Relaxed crystal structures

Fe4(PO4)3(OH)3 (C2/c), relaxed in r2SCAN+U:
{"group": "C2/c", "cell": {"a": 19.592, "b": 7.442, "c": 7.459, "beta": 102.5}, "sites": [["Fe", "8f", 0.0768, 0.2235, 0.1581], ["Fe", "8f", 0.1692, 0.4871, 0.8562], ["H", "4e", 0, -0.0054, 0.25], ["H", "8f", 0.206, 0.2957, 0.1277], ["P", "4e", 0, 0.6173, 0.25], ["P", "8f", 0.1696, 0.1382, 0.5891], ["O", "4e", 0, 0.1251, 0.25], ["O", "8f", 0.0215, 0.2619, 0.9165], ["O", "8f", 0.0627, 0.4955, 0.2352], ["O", "8f", 0.1142, 0.004, 0.6151], ["O", "8f", 0.1394, 0.2593, 0.4211], ["O", "8f", 0.1645, 0.3722, 0.1022], ["O", "8f", 0.1906, 0.26, 0.7581], ["O", "8f", 0.2341, 0.0408, 0.5547]]}

Fe2(PO4)(OH) (P31m), relaxed in r2SCAN+U:
{"group": "P31m", "cell": {"a": 11.323, "c": 5.101}, "sites": [["Fe", "6d", 0.3202, 0.1453, 0], ["Fe", "6d", 0.4734, 0.1494, 0.4913], ["P", "1a", 0, 0, 0.236], ["P", "2b", "1/3", "2/3", 0.9778], ["P", "3c", 0.6524, 0, 0.5319], ["O", "1a", 0, 0, 0.5284], ["O", "3c", 0.1284, 0, 0.1226], ["O", "2b", "1/3", "2/3", 0.2831], ["O", "6d", 0.5211, 0.2446, 0.8692], ["O", "3c", 0.7227, 0, 0.7883], ["O", "3c", 0.519, 0, 0.6036], ["O", "6d", 0.3836, 0.2565, 0.3664], ["O", "3c", 0.3776, 0, 0.1778], ["O", "3c", 0.2729, 0, 0.6766], ["H", "3c", 0.4404, 0, 0.0492], ["H", "3c", 0.1988, 0, 0.5801]]}

Fe5(PO4)3(OH) (P21), relaxed in r2SCAN+U:
{"group": "P2_1", "cell": {"a": 9.378, "b": 5.985, "c": 9.391, "beta": 119.88}, "sites": [["Fe", "2a", 0.0373, 0, 0.2591], ["Fe", "2a", 0.2225, 0.0042, 0.9631], ["Fe", "2a", 0.2603, 0.5056, 0.2228], ["Fe", "2a", 0.328, 0.2566, 0.6637], ["Fe", "2a", 0.3372, 0.7491, 0.6722], ["H", "2a", 0.0007, 0.3194, 0.0024], ["P", "2a", 0.0207, 0.999, 0.6222], ["P", "2a", 0.3778, 0.0052, 0.398], ["P", "2a", 0.3981, 0.5034, 0.0199], ["O", "2a", 0.0003, 0.4815, 0.0002], ["O", "2a", 0.0639, 0.7942, 0.7361], ["O", "2a", 0.0701, 0.201, 0.7406], ["O", "2a", 0.1375, 0.9942, 0.5487], ["O", "2a", 0.1579, 0.507, 0.5127], ["O", "2a", 0.2601, 0.804, 0.324], ["O", "2a", 0.263, 0.21, 0.33], ["O", "2a", 0.3216, 0.7046, 0.0602], ["O", "2a", 0.3338, 0.2988, 0.0716], ["O", "2a", 0.3531, 0.4961, 0.8404], ["O", "2a", 0.412, 0.0112, 0.8657], ["O", "2a", 0.451, 0.004, 0.5879], ["O", "2a", 0.486, 0.5046, 0.645]]}

Fe2P2O7 (P21/c), relaxed in r2SCAN+U:
{"group": "P2_1/c", "cell": {"a": 6.713, "b": 7.917, "c": 9.294, "beta": 103.93}, "sites": [["Fe", "4e", 0.1486, 0.1189, 0.4724], ["Fe", "4e", 0.3145, 0.3846, 0.6985], ["P", "4e", 0.3438, 0.7441, 0.5363], ["P", "4e", 0.1729, 0.0178, 0.8258], ["O", "4e", 0.6476, 0.1221, 0.1059], ["O", "4e", 0.4565, 0.1562, 0.4268], ["O", "4e", 0.1543, 0.376, 0.4587], ["O", "4e", 0.2519, 0.3815, 0.2109], ["O", "4e", 0.6771, 0.3714, 0.34], ["O", "4e", 0.0183, 0.0828, 0.2427], ["O", "4e", 0.8404, 0.3615, 0.0133]]}

FeHPO3 (Pnma), relaxed in r2SCAN+U:
{"group": "Pnma", "cell": {"a": 6.182, "b": 7.733, "c": 4.965}, "sites": [["Fe", "4b", 0, 0, 0.5], ["P", "4c", 0.0872, 0.25, 1.0052], ["H", "4c", 0.8793, 0.25, 0.907], ["O", "4c", 0.0716, 0.25, 0.3147], ["O", "8d", 0.1943, 0.0852, 0.8927]]}

FeHPO3 (Pnma), relaxed in HSE06:
{"group": "Pnma", "cell": {"a": 6.191, "b": 7.75, "c": 4.99}, "sites": [["Fe", "4b", 0, 0, 0.5], ["P", "4c", 0.0906, 0.25, 0.0072], ["H", "4c", 0.8833, 0.25, 0.9076], ["O", "4c", 0.0729, 0.25, 0.3143], ["O", "8d", 0.198, 0.0862, 0.8959]]}

FeSO3 (Pnma), relaxed in r2SCAN+U:
{"group": "Pnma", "cell": {"a": 6.103, "b": 7.614, "c": 4.868}, "sites": [["Fe", "4b", 0, 0, 0.5], ["S", "4c", 0.0568, 0.25, 0.9815], ["O", "4c", 0.0814, 0.25, 0.2983], ["O", "8d", 0.1897, 0.0883, 0.8836]]}

Fe3(PO4)2 (P21/c), relaxed in r2SCAN+U:
{"group": "P2_1/c", "cell": {"a": 8.896, "b": 11.175, "c": 6.182, "beta": 99.76}, "sites": [["Fe", "4e", 0.928, 0.1169, 0.872], ["Fe", "4e", 0.7249, 0.0859, 0.3324], ["Fe", "4e", 0.3619, 0.1931, 0.118], ["P", "4e", 0.0939, 0.1347, 0.391], ["P", "4e", 0.6034, 0.0877, 0.8055], ["O", "4e", 0.0746, 0.0617, 0.1745], ["O", "4e", 0.479, 0.1791, 0.8258], ["O", "4e", 0.9439, 0.2056, 0.3922], ["O", "4e", 0.6976, 0.1261, 0.6298], ["O", "4e", 0.2252, 0.2235, 0.3739], ["O", "4e", 0.7252, 0.0877, 0.0169], ["O", "4e", 0.1319, 0.0606, 0.598], ["O", "4e", 0.5336, 0.9615, 0.7622]]}

FeHPO3 (P-1), relaxed in r2SCAN+U:
{"group": "P-1", "cell": {"a": 5.106, "b": 5.628, "c": 5.824, "alpha": 92.47, "beta": 107.52, "gamma": 111.92}, "sites": [["Fe", "2i", 0.0697, 0.1481, 0.2786], ["H", "2i", 0.3864, 0.6277, 0.98], ["P", "2i", 0.379, 0.7406, 0.1953], ["O", "2i", 0.2108, 0.9147, 0.1096], ["O", "2i", 0.2173, 0.5269, 0.3155], ["O", "2i", 0.2931, 0.1021, 0.6393]]}
